Relaxed structures: Fm-3m Al(100) on Fm-3m SrSe(100)

5 cells of Al(100) on 2 of SrSe(100), with [031] along [001]; the film is strained by −0.6% and −0.6% in the plane and +0.8% along its normal. The learned potential PET-MAD placed the film on the substrate, for up to three pairs of terminations. DFT then relaxed up to 6 Å on each side of the interface, with the rest of the substrate held and the rest of the film rigid, and the same atoms of each slab alone.

The interface (Al30Se12Sr12), relaxed in r2SCAN+rVV10:
54
Lattice="4.4203 4.4203 0 -4.4203 4.4203 0 0 0 43.2" pbc="T T F"
Se 0.001 0.004 7.113
Se 0.001 4.425 7.113
Sr -2.209 2.214 7.195
Sr 2.212 2.214 7.195
Sr 0.005 0.005 10.232
Sr 0.005 4.425 10.232
Se -2.21 2.214 10.258
Se 2.211 2.214 10.258
Se 0 0 13.368
Sr -2.21 2.21 13.368
Sr 2.21 2.21 13.368
Se 0 4.42 13.368
Sr 0 0 16.494
Se -2.21 2.21 16.494
Se 2.21 2.21 16.494
Sr 0 4.42 16.494
Se 0.001 0 19.624
Sr -2.209 2.21 19.608
Se 0.001 4.42 19.624
Sr -2.209 6.63 19.611
Se -2.209 6.63 22.643
Se -2.208 2.211 22.799
Sr -4.419 4.42 22.754
Sr 0.002 4.42 22.754
Al -2.2 2.215 25.473
Al 0.43 1.358 26.023
Al 1.364 4.006 26.024
Al -1.341 4.844 26.024
Al -0.408 7.494 26.025
Al -0.451 3.098 27.978
Al -3.08 3.964 27.978
Al 3.103 4.889 27.978
Al 0.474 5.755 27.978
Al -2.199 6.636 27.994
Al 0.463 1.319 29.97
Al -2.198 2.216 29.967
Al 1.325 3.976 29.97
Al -1.301 4.877 29.97
Al -0.439 7.534 29.97
Al -0.43 3.1 31.951
Al -3.082 3.984 31.951
Al 3.106 4.868 31.951
Al 0.454 5.752 31.951
Al -2.198 6.636 31.951
Al 0.452 1.332 33.975
Al -2.2 2.216 33.975
Al 1.336 3.984 33.975
Al -1.316 4.868 33.975
Al -0.432 7.52 33.975
Al -0.431 3.098 36.015
Al -3.083 3.982 36.015
Al 3.105 4.867 36.015
Al 0.453 5.751 36.015
Al -2.199 6.635 36.015

The strained slab of Fm-3m Al(100) alone (Al30), relaxed in r2SCAN+rVV10:
30
Lattice="4.4203 4.4203 0 -4.4203 4.4203 0 0 0 24" pbc="T T F"
Al 0.46 1.333 7.071
Al -2.192 2.217 7.071
Al 1.344 3.985 7.071
Al -1.308 4.869 7.071
Al -0.424 7.521 7.071
Al -0.424 3.101 9.072
Al -3.076 3.985 9.072
Al 3.112 4.869 9.072
Al 0.46 5.753 9.072
Al -2.192 6.637 9.072
Al 0.46 1.333 11.047
Al -2.192 2.217 11.047
Al 1.344 3.985 11.047
Al -1.308 4.869 11.047
Al -0.424 7.521 11.047
Al -0.424 3.101 13.014
Al -3.076 3.985 13.014
Al 3.112 4.869 13.014
Al 0.46 5.753 13.014
Al -2.192 6.637 13.014
Al 0.458 1.333 15.038
Al -2.194 2.217 15.038
Al 1.342 3.985 15.038
Al -1.31 4.869 15.038
Al -0.426 7.521 15.038
Al -0.425 3.099 17.077
Al -3.077 3.983 17.077
Al 3.111 4.867 17.077
Al 0.459 5.751 17.077
Al -2.193 6.635 17.077
